Relaxed structures from a DFT study of interstitial H near the interface of pseudomorphic Si0.5Ge0.5 on Si(001)

They can include metastable forms and reference structures, such as a clean host or a free molecule. Learned potentials proposed many of the starting structures, and made any amorphous part.

A periodic cell (Ge60HSi180, net moment 1 μB), relaxed in r2SCAN:
241
Lattice="12.174 0 0 0 12.174 0 0 0 33.1968" pbc="T T T"
Ge 7.912 0.591 0.706
Si 11.592 1.814 0.691
Si 6.677 4.259 0.69
Ge 10.349 5.466 0.684
Ge 1.837 6.666 0.733
Si 5.472 7.957 0.709
Ge 9.12 9.157 0.716
Ge 0.63 10.307 0.716
Si 4.27 11.567 0.742
Si 3.045 3.015 0.751
Ge 0.026 0.017 2.124
Si 3.654 1.202 2.127
Ge 7.253 2.447 2.123
Ge 10.999 3.624 2.114
Si 2.417 4.813 2.127
Ge 6.08 6.103 2.07
Ge 9.788 7.313 2.142
Si 1.23 8.494 2.137
Si 4.895 9.758 2.11
Si 8.483 10.957 2.138
Si 1.862 0.612 3.526
Si 5.446 1.79 3.528
Ge 9.128 3.041 3.531
Si 0.627 4.257 3.531
Ge 4.232 5.475 3.511
Ge 7.902 6.728 3.538
Si 11.636 7.879 3.528
Ge 3.058 9.148 3.519
Si 6.683 10.362 3.52
Ge 10.319 11.556 3.517
Ge 1.224 2.427 4.949
Ge 4.863 3.619 4.95
Si 0.024 6.065 4.896
Si 3.648 7.306 4.909
Si 7.287 8.563 4.903
Ge 10.993 9.702 4.913
Si 2.466 11.003 4.913
Si 6.081 12.172 4.908
Ge 9.725 1.212 4.997
Ge 8.498 4.872 4.972
Si 7.849 0.619 6.331
Ge 1.843 6.663 6.316
Ge 5.473 7.907 6.293
Ge 9.121 9.093 6.326
Ge 0.644 10.421 6.337
Si 4.266 11.599 6.282
Si 11.575 1.818 6.377
Si 3.037 3.058 6.367
Si 6.686 4.222 6.357
Ge 10.393 5.48 6.352
Ge 3.657 1.219 7.744
Si 7.263 2.418 7.718
Si 10.99 3.629 7.726
Si 2.462 4.853 7.747
Ge 1.203 8.527 7.737
Ge 4.852 9.781 7.701
Ge 8.549 10.992 7.723
Si 0.007 0.042 7.783
Ge 6.082 6.056 7.752
Si 9.719 7.283 7.757
Si 5.483 1.87 9.143
Ge 9.127 3.022 9.077
Si 4.245 5.449 9.147
Si 7.919 6.7 9.12
Ge 6.699 10.374 9.146
Si 10.379 11.555 9.137
Si 1.819 0.627 9.156
Ge 0.627 4.245 9.154
Ge 11.525 7.909 9.176
Ge 3.034 9.159 9.175
Ge 9.736 1.189 10.545
Si 4.833 3.647 10.531
Ge 8.512 4.878 10.51
Si 10.915 9.761 10.546
Si 2.404 11.006 10.529
Ge 6.107 0.068 10.57
Si 1.264 2.424 10.566
Si 0.033 6.084 10.555
Ge 3.66 7.271 10.573
Ge 7.312 8.505 10.557
Ge 6.666 4.23 11.946
Ge 10.367 5.503 11.933
Si 9.123 9.193 11.947
Ge 0.586 10.377 11.924
Ge 4.215 11.612 11.943
Si 7.933 0.628 12
Ge 11.601 1.816 11.96
Si 3.05 3.057 11.951
Si 1.82 6.647 11.955
Si 5.489 7.894 11.957
Si 3.646 1.267 13.343
Ge 1.219 8.498 13.322
Ge 4.885 9.736 13.328
Si 8.557 10.99 13.346
Si 7.33 2.433 13.367
Ge 10.952 3.666 13.392
Si 2.432 4.859 13.351
Ge 6.056 6.089 13.397
Ge 9.691 7.353 13.35
Si 12.157 12.163 13.375
Ge 1.825 0.627 14.73
Si 0.628 4.29 14.739
Si 10.354 11.571 14.744
Ge 5.478 1.843 14.763
Si 9.098 3.076 14.764
Si 4.212 5.466 14.778
Si 7.905 6.679 14.773
Ge 11.542 7.967 14.78
Ge 3.06 9.089 14.778
Ge 6.73 10.39 14.756
Ge 9.722 1.232 16.144
Si 8.514 4.881 16.147
Si 6.079 0.015 16.18
Ge 1.206 2.482 16.166
Si 4.859 3.685 16.159
Ge 0.013 6.093 16.166
Si 3.653 7.263 16.183
Ge 7.313 8.507 16.177
Si 10.942 9.8 16.173
Ge 2.438 10.961 16.187
Si 7.885 0.617 17.546
Si 3.058 3.077 17.539
Si 6.688 4.287 17.516
Si 10.325 5.489 17.527
Si 11.55 1.846 17.559
Si 1.842 6.712 17.568
Si 5.455 7.905 17.553
Si 9.152 9.155 17.555
Si 0.577 10.367 17.558
Si 4.282 11.582 17.56
Si 12.161 0.019 18.918
Si 3.632 1.244 18.886
Si 7.291 2.46 18.887
Si 10.951 3.687 18.891
Si 2.44 4.882 18.92
Si 6.088 6.093 18.913
Si 9.747 7.318 18.903
Si 1.21 8.539 18.912
Si 4.866 9.742 18.911
Si 8.512 10.972 18.908
Si 5.447 1.868 20.235
Si 9.125 3.09 20.235
Si 1.822 0.623 20.268
Si 0.605 4.27 20.267
Si 4.262 5.492 20.28
Si 7.917 6.716 20.267
Si 11.567 7.913 20.277
Si 3.038 9.148 20.273
Si 6.698 10.351 20.271
Si 10.333 11.573 20.275
Si 6.022 0.03 21.565
Si 9.768 1.279 21.574
Si 1.21 2.443 21.633
Si 4.864 3.669 21.639
Si 8.52 4.889 21.631
Si 0.004 6.088 21.64
Si 3.648 7.321 21.634
Si 7.3 8.531 21.64
Si 10.958 9.747 21.635
Si 2.434 10.971 21.636
Si 7.795 0.946 22.745
Si 11.565 1.819 23.002
Si 3.036 3.054 22.995
Si 6.681 4.317 22.993
Si 10.36 5.447 22.996
Si 1.83 6.697 23
Si 5.47 7.935 22.997
Si 9.162 9.045 22.991
Si 0.613 10.342 22.998
Si 4.257 11.584 23.001
H 8.216 11.869 23.683
Si 3.645 1.229 24.358
Si 7.277 2.52 24.37
Si 10.966 3.634 24.365
Si 2.436 4.873 24.362
Si 6.076 6.121 24.367
Si 9.759 7.253 24.372
Si 1.222 8.517 24.364
Si 4.87 9.753 24.354
Si 0.001 12.162 24.356
Si 8.64 10.613 24.621
Si 1.825 0.605 25.721
Si 5.475 1.82 25.718
Si 9.139 3.031 25.723
Si 0.614 4.256 25.725
Si 4.261 5.476 25.724
Si 7.917 6.681 25.73
Si 11.575 7.902 25.731
Si 3.05 9.128 25.721
Si 6.662 10.289 25.789
Si 10.413 11.538 25.793
Si 9.738 1.208 27.095
Si 1.221 2.431 27.084
Si 4.874 3.645 27.084
Si 8.523 4.852 27.089
Si 0.007 6.079 27.093
Si 3.652 7.298 27.085
Si 7.299 8.476 27.127
Si 10.991 9.708 27.131
Si 2.443 10.953 27.082
Si 6.096 12.173 27.084
Si 11.574 1.819 28.448
Si 3.05 3.036 28.446
Si 10.35 5.468 28.449
Si 4.267 11.558 28.443
Si 7.914 0.596 28.454
Si 6.699 4.242 28.452
Si 1.833 6.69 28.454
Si 5.468 7.875 28.47
Si 9.133 9.118 28.462
Si 0.643 10.333 28.472
Si 3.657 1.209 29.806
Si 7.303 2.417 29.818
Si 10.964 3.642 29.812
Si 2.446 4.863 29.81
Si 6.08 6.055 29.825
Si 9.736 7.289 29.817
Si 1.239 8.513 29.827
Si 4.874 9.724 29.8
Si 8.525 10.949 29.818
Si 0.019 12.169 29.811
Si 1.842 0.6 31.181
Si 5.47 1.817 31.18
Si 9.135 3.029 31.169
Si 0.624 4.246 31.167
Si 4.261 5.461 31.193
Si 7.903 6.683 31.175
Si 11.568 7.908 31.162
Si 3.064 9.122 31.181
Si 6.689 10.339 31.166
Si 10.362 11.565 31.161
Si 9.771 1.214 32.531
Si 1.241 2.428 32.545
Si 8.491 4.845 32.52
Si 0.013 6.082 32.502
Si 3.679 7.306 32.542
Si 7.283 8.514 32.526
Si 10.961 9.739 32.511
Si 2.477 10.951 32.542
Si 6.06 12.155 32.528
Si 4.849 3.633 32.558

A periodic cell (Ge60HSi180, charge -1), relaxed in r2SCAN:
241
Lattice="12.174 0 0 0 12.174 0 0 0 33.1968" pbc="T T T"
Ge 7.908 0.596 0.7
Si 11.589 1.82 0.684
Si 3.043 3.026 0.741
Si 6.675 4.268 0.682
Ge 10.347 5.474 0.677
Ge 1.834 6.674 0.724
Si 5.467 7.968 0.698
Ge 9.117 9.165 0.709
Ge 0.628 10.313 0.707
Si 4.267 11.574 0.733
Ge 0.025 0.022 2.118
Si 3.652 1.21 2.119
Ge 7.25 2.454 2.116
Ge 10.996 3.63 2.107
Si 2.413 4.821 2.12
Ge 6.074 6.112 2.061
Ge 9.785 7.319 2.136
Si 1.227 8.5 2.131
Si 4.892 9.766 2.105
Si 8.48 10.962 2.134
Si 1.862 0.616 3.52
Si 5.444 1.794 3.523
Ge 9.126 3.044 3.527
Si 0.625 4.261 3.527
Ge 4.229 5.479 3.506
Ge 7.899 6.732 3.532
Si 11.634 7.883 3.524
Ge 3.056 9.152 3.515
Si 6.681 10.365 3.518
Ge 10.317 11.559 3.513
Si 6.079 0 4.906
Ge 1.222 2.43 4.947
Ge 4.861 3.622 4.947
Si 0.021 6.068 4.893
Si 3.645 7.308 4.906
Si 7.284 8.564 4.902
Ge 10.991 9.704 4.91
Si 2.464 11.006 4.91
Ge 9.723 1.214 4.994
Ge 8.495 4.875 4.968
Si 7.848 0.619 6.331
Ge 1.842 6.663 6.315
Ge 5.472 7.906 6.293
Ge 9.12 9.093 6.325
Ge 0.642 10.421 6.336
Si 4.264 11.599 6.281
Si 11.573 1.818 6.376
Si 3.035 3.058 6.367
Si 6.684 4.222 6.356
Ge 10.391 5.48 6.35
Ge 3.655 1.218 7.745
Si 7.261 2.417 7.719
Si 10.988 3.628 7.727
Si 2.46 4.852 7.748
Ge 1.201 8.526 7.738
Ge 4.85 9.78 7.702
Ge 8.547 10.99 7.724
Si 0.005 0.041 7.785
Ge 6.08 6.054 7.754
Si 9.718 7.282 7.759
Si 5.482 1.866 9.145
Ge 9.127 3.018 9.079
Si 7.919 6.695 9.123
Ge 6.697 10.37 9.149
Si 10.378 11.551 9.14
Si 1.817 0.622 9.16
Ge 0.626 4.242 9.156
Si 4.243 5.445 9.15
Ge 11.524 7.905 9.18
Ge 3.033 9.155 9.178
Ge 9.735 1.184 10.55
Si 4.833 3.643 10.535
Ge 8.514 4.872 10.516
Si 2.401 11 10.535
Ge 6.104 0.063 10.573
Si 1.262 2.419 10.569
Si 0.033 6.079 10.561
Ge 3.659 7.266 10.578
Ge 7.312 8.499 10.562
Si 10.914 9.756 10.552
Ge 10.37 5.493 11.943
Ge 0.584 10.367 11.934
Ge 4.213 11.605 11.948
Si 7.932 0.619 12.004
Ge 11.601 1.808 11.967
Si 3.049 3.051 11.955
Ge 6.666 4.222 11.951
Si 1.82 6.641 11.963
Si 5.489 7.886 11.964
Si 9.122 9.185 11.956
Si 3.642 1.26 13.348
Ge 1.216 8.487 13.337
Ge 4.884 9.728 13.335
Si 7.328 2.421 13.372
Ge 10.957 3.655 13.405
Si 2.434 4.852 13.359
Ge 6.058 6.08 13.405
Ge 9.691 7.343 13.361
Si 8.555 10.981 13.354
Si 12.156 12.155 13.384
Ge 1.824 0.618 14.74
Ge 5.474 1.832 14.769
Si 9.097 3.059 14.77
Si 0.636 4.278 14.755
Si 4.215 5.453 14.787
Si 7.905 6.666 14.784
Ge 11.539 7.949 14.8
Ge 3.061 9.081 14.788
Ge 6.729 10.38 14.766
Si 10.353 11.559 14.754
Si 6.072 0.005 16.188
Ge 9.722 1.219 16.157
Ge 1.218 2.471 16.185
Si 4.86 3.67 16.172
Si 8.51 4.86 16.154
Ge 0.009 6.07 16.189
Si 3.657 7.252 16.187
Ge 7.31 8.495 16.188
Si 10.94 9.788 16.186
Ge 2.438 10.953 16.198
Si 6.688 4.268 17.529
Si 10.314 5.452 17.547
Si 7.877 0.604 17.553
Si 11.556 1.834 17.57
Si 3.075 3.051 17.57
Si 1.85 6.701 17.575
Si 5.45 7.899 17.566
Si 9.148 9.143 17.567
Si 0.578 10.356 17.569
Si 4.281 11.57 17.577
Si 0.002 0.015 18.925
Si 3.645 1.216 18.935
Si 7.291 2.441 18.907
Si 10.942 3.651 18.927
Si 2.444 4.871 18.928
Si 6.087 6.08 18.915
Si 9.74 7.292 18.903
Si 1.222 8.528 18.918
Si 4.848 9.729 18.931
Si 8.499 10.963 18.916
Si 1.83 0.578 20.306
Si 5.476 1.827 20.284
Si 9.116 3.04 20.282
Si 0.608 4.264 20.276
Si 4.268 5.479 20.286
Si 7.909 6.703 20.273
Si 11.566 7.898 20.253
Si 3.017 9.168 20.309
Si 6.681 10.338 20.283
Si 10.334 11.577 20.256
Si 9.734 1.216 21.645
Si 1.22 2.434 21.628
Si 4.87 3.653 21.648
Si 8.518 4.875 21.635
Si 0.001 6.089 21.643
Si 3.647 7.313 21.628
Si 7.298 8.519 21.649
Si 10.915 9.726 21.571
Si 6.069 12.167 21.645
Si 2.31 10.922 21.729
Si 7.902 0.606 23
Si 11.567 1.855 22.994
Si 3.043 3.033 23.002
Si 6.697 4.266 23.004
Si 10.341 5.488 23
Si 1.843 6.678 22.996
Si 5.467 7.913 22.994
Si 9.138 9.138 22.99
Si 4.221 11.55 22.976
Si 0.349 10.265 23.187
H 11.215 9.83 24.163
Si 4.877 9.748 24.349
Si 0.003 0.072 24.386
Si 3.665 1.207 24.352
Si 7.312 2.438 24.36
Si 10.954 3.668 24.36
Si 2.438 4.856 24.36
Si 6.087 6.093 24.362
Si 9.748 7.319 24.353
Si 1.26 8.472 24.384
Si 8.536 10.962 24.354
Si 1.842 0.635 25.723
Si 5.484 1.827 25.714
Si 9.135 3.044 25.725
Si 0.608 4.269 25.726
Si 4.262 5.477 25.721
Si 7.923 6.699 25.714
Si 11.576 7.921 25.713
Si 3.07 9.125 25.72
Si 6.704 10.355 25.707
Si 10.359 11.574 25.713
Si 6.09 0 27.075
Si 9.735 1.214 27.088
Si 1.223 2.448 27.089
Si 4.873 3.65 27.081
Si 8.525 4.872 27.081
Si 12.166 6.095 27.087
Si 3.659 7.303 27.086
Si 7.31 8.527 27.074
Si 10.964 9.747 27.072
Si 2.435 10.959 27.067
Si 7.907 0.615 28.445
Si 11.566 1.831 28.442
Si 3.048 3.055 28.448
Si 6.7 4.258 28.443
Si 10.35 5.472 28.448
Si 1.826 6.7 28.442
Si 5.487 7.907 28.437
Si 9.137 9.137 28.437
Si 0.612 10.355 28.435
Si 4.259 11.568 28.43
Si 0.014 0.006 29.799
Si 3.652 1.219 29.798
Si 7.296 2.431 29.812
Si 10.96 3.649 29.81
Si 2.445 4.882 29.807
Si 6.087 6.082 29.803
Si 9.733 7.305 29.798
Si 1.222 8.534 29.797
Si 4.871 9.737 29.786
Si 8.52 10.962 29.8
Si 11.564 7.92 31.147
Si 10.357 11.574 31.15
Si 1.837 0.609 31.172
Si 5.464 1.83 31.173
Si 9.131 3.035 31.164
Si 0.622 4.257 31.162
Si 4.265 5.484 31.178
Si 7.905 6.696 31.164
Si 3.052 9.135 31.158
Si 6.687 10.35 31.153
Si 9.767 1.219 32.525
Si 1.238 2.437 32.538
Si 4.847 3.65 32.546
Si 8.489 4.855 32.511
Si 0.008 6.094 32.492
Si 3.672 7.323 32.528
Si 7.28 8.524 32.516
Si 10.957 9.747 32.5
Si 2.474 10.959 32.531
Si 6.057 12.165 32.518

A periodic cell (Ge60HSi180, charge -1), relaxed in r2SCAN:
241
Lattice="12.174 0 0 0 12.174 0 0 0 33.1968" pbc="T T T"
Ge 7.906 0.599 0.699
Si 11.587 1.824 0.683
Si 3.041 3.03 0.742
Si 6.67 4.266 0.681
Ge 10.344 5.474 0.675
Ge 1.831 6.675 0.724
Si 5.464 7.967 0.699
Ge 9.115 9.166 0.708
Ge 0.625 10.314 0.707
Si 4.261 11.575 0.738
Ge 0.022 0.025 2.117
Si 3.648 1.213 2.121
Ge 7.247 2.454 2.117
Ge 10.994 3.632 2.108
Si 2.412 4.823 2.122
Ge 6.073 6.111 2.062
Ge 9.784 7.32 2.135
Si 1.225 8.501 2.131
Si 4.89 9.765 2.105
Si 8.477 10.964 2.132
Si 1.858 0.618 3.521
Si 5.442 1.794 3.524
Ge 9.124 3.045 3.526
Si 0.623 4.261 3.527
Ge 4.228 5.48 3.507
Ge 7.898 6.732 3.532
Si 11.633 7.883 3.523
Ge 3.054 9.152 3.516
Si 6.68 10.365 3.517
Ge 10.316 11.56 3.512
Si 6.078 0 4.906
Ge 1.22 2.431 4.948
Ge 4.86 3.622 4.947
Si 0.021 6.068 4.894
Si 3.645 7.309 4.907
Si 7.284 8.565 4.901
Ge 10.99 9.705 4.909
Si 2.463 11.007 4.91
Ge 9.722 1.215 4.994
Ge 8.494 4.875 4.968
Si 7.848 0.619 6.33
Ge 1.842 6.663 6.315
Ge 5.472 7.906 6.293
Ge 9.12 9.093 6.325
Ge 0.642 10.421 6.336
Si 4.263 11.599 6.282
Si 11.572 1.818 6.377
Si 3.034 3.058 6.367
Si 6.684 4.222 6.356
Ge 10.391 5.48 6.35
Ge 3.655 1.218 7.746
Si 7.261 2.417 7.719
Si 10.989 3.628 7.727
Si 2.461 4.852 7.749
Ge 1.202 8.526 7.738
Ge 4.851 9.78 7.702
Ge 8.548 10.99 7.724
Si 0.006 0.04 7.785
Ge 6.081 6.054 7.754
Si 9.718 7.282 7.758
Si 5.483 1.865 9.146
Ge 9.127 3.018 9.079
Si 7.92 6.695 9.123
Ge 6.699 10.37 9.149
Si 10.379 11.55 9.14
Si 1.818 0.621 9.16
Ge 0.627 4.24 9.157
Si 4.245 5.445 9.15
Ge 11.526 7.904 9.18
Ge 3.034 9.154 9.178
Ge 9.737 1.184 10.549
Si 4.834 3.642 10.535
Ge 8.515 4.872 10.516
Si 2.403 10.999 10.535
Ge 6.107 0.063 10.574
Si 1.265 2.417 10.57
Si 0.035 6.078 10.56
Ge 3.66 7.264 10.578
Ge 7.313 8.499 10.562
Si 10.916 9.755 10.552
Ge 10.372 5.492 11.943
Ge 0.586 10.365 11.934
Ge 4.215 11.603 11.949
Si 7.935 0.619 12.005
Ge 11.603 1.806 11.966
Si 3.052 3.048 11.956
Ge 6.668 4.221 11.952
Si 1.822 6.638 11.964
Si 5.491 7.884 11.963
Si 9.125 9.183 11.955
Ge 1.218 8.485 13.337
Ge 4.886 9.726 13.335
Si 3.648 1.258 13.35
Si 7.333 2.422 13.373
Ge 10.96 3.654 13.405
Si 2.435 4.848 13.36
Ge 6.061 6.079 13.405
Ge 9.694 7.341 13.36
Si 8.56 10.98 13.353
Si 12.158 12.153 13.383
Ge 1.827 0.616 14.738
Ge 5.482 1.829 14.77
Si 9.103 3.06 14.772
Si 0.638 4.273 14.757
Si 4.217 5.452 14.786
Si 7.91 6.663 14.784
Ge 11.543 7.946 14.8
Ge 3.063 9.077 14.788
Ge 6.734 10.376 14.763
Si 10.357 11.556 14.754
Si 6.084 0 16.187
Ge 9.726 1.216 16.156
Ge 1.22 2.465 16.188
Si 4.867 3.671 16.169
Si 8.519 4.861 16.159
Ge 0.012 6.067 16.19
Si 3.657 7.249 16.19
Ge 7.318 8.492 16.186
Si 10.944 9.784 16.186
Ge 2.44 10.951 16.195
Si 6.696 4.264 17.528
Si 7.889 0.594 17.558
Si 11.556 1.829 17.573
Si 3.08 3.057 17.564
Si 10.322 5.454 17.556
Si 1.849 6.695 17.579
Si 5.458 7.89 17.56
Si 9.155 9.138 17.569
Si 0.582 10.352 17.569
Si 4.286 11.568 17.567
Si 12.169 0.005 18.93
Si 3.666 1.223 18.919
Si 7.298 2.434 18.902
Si 10.945 3.647 18.931
Si 2.446 4.866 18.934
Si 6.096 6.074 18.915
Si 9.748 7.296 18.915
Si 1.215 8.523 18.922
Si 4.866 9.729 18.914
Si 8.517 10.954 18.926
Si 1.835 0.614 20.273
Si 5.484 1.829 20.285
Si 9.117 3.029 20.279
Si 0.607 4.259 20.284
Si 4.276 5.473 20.284
Si 7.915 6.697 20.276
Si 11.568 7.903 20.283
Si 3.041 9.139 20.281
Si 6.689 10.335 20.278
Si 10.346 11.558 20.29
Si 1.215 2.43 21.643
Si 8.516 4.86 21.63
Si 3.66 7.302 21.631
Si 7.311 8.524 21.642
Si 10.959 9.727 21.648
Si 2.428 10.965 21.64
Si 6.092 12.169 21.64
Si 9.737 1.21 21.652
Si 4.871 3.649 21.652
Si 0.001 6.082 21.652
Si 7.913 0.597 23.013
Si 11.569 1.815 23.013
Si 3.041 3.037 23.007
Si 6.697 4.261 23.008
Si 10.338 5.448 22.996
Si 1.85 6.676 22.995
Si 5.481 7.913 22.996
Si 9.14 9.117 23.013
Si 0.61 10.335 23.009
Si 4.263 11.563 22.995
Si 9.689 7.255 24.337
Si 1.284 8.514 24.333
Si 3.654 1.21 24.363
Si 7.309 2.433 24.366
Si 10.962 3.643 24.37
Si 2.423 4.855 24.37
Si 6.071 6.085 24.366
Si 4.884 9.742 24.36
Si 8.536 10.947 24.37
Si 0.002 12.159 24.369
H 11.041 9.478 24.552
Si 11.48 8.168 25.533
Si 1.822 0.619 25.722
Si 5.478 1.827 25.722
Si 9.129 3.051 25.729
Si 0.589 4.304 25.743
Si 4.247 5.475 25.723
Si 7.895 6.678 25.728
Si 3.069 9.126 25.721
Si 6.703 10.352 25.72
Si 10.353 11.559 25.735
Si 12.131 6.212 26.997
Si 6.086 0 27.082
Si 9.738 1.224 27.081
Si 1.21 2.457 27.072
Si 4.87 3.652 27.084
Si 8.525 4.87 27.096
Si 3.644 7.3 27.089
Si 7.307 8.521 27.083
Si 10.942 9.777 27.148
Si 2.43 10.957 27.074
Si 7.91 0.614 28.443
Si 11.566 1.84 28.441
Si 3.037 3.054 28.44
Si 6.697 4.255 28.449
Si 10.378 5.498 28.416
Si 1.788 6.699 28.414
Si 5.476 7.905 28.436
Si 4.254 11.568 28.436
Si 9.118 9.133 28.471
Si 0.617 10.361 28.464
Si 0.015 0.02 29.808
Si 3.646 1.224 29.798
Si 7.296 2.428 29.814
Si 10.957 3.671 29.793
Si 2.431 4.893 29.789
Si 6.081 6.082 29.805
Si 9.73 7.292 29.803
Si 1.223 8.524 29.8
Si 4.865 9.735 29.79
Si 8.508 10.967 29.814
Si 11.56 7.921 31.147
Si 1.836 0.617 31.18
Si 5.461 1.83 31.173
Si 9.135 3.042 31.156
Si 0.618 4.262 31.154
Si 4.254 5.483 31.17
Si 7.901 6.692 31.165
Si 3.048 9.132 31.162
Si 6.676 10.354 31.162
Si 10.354 11.579 31.152
Si 9.765 1.226 32.522
Si 1.235 2.446 32.538
Si 4.842 3.653 32.542
Si 8.485 4.853 32.512
Si 0.006 6.095 32.49
Si 3.67 7.32 32.528
Si 7.277 8.524 32.516
Si 10.954 9.749 32.5
Si 2.471 10.961 32.532
Si 6.048 12.168 32.525
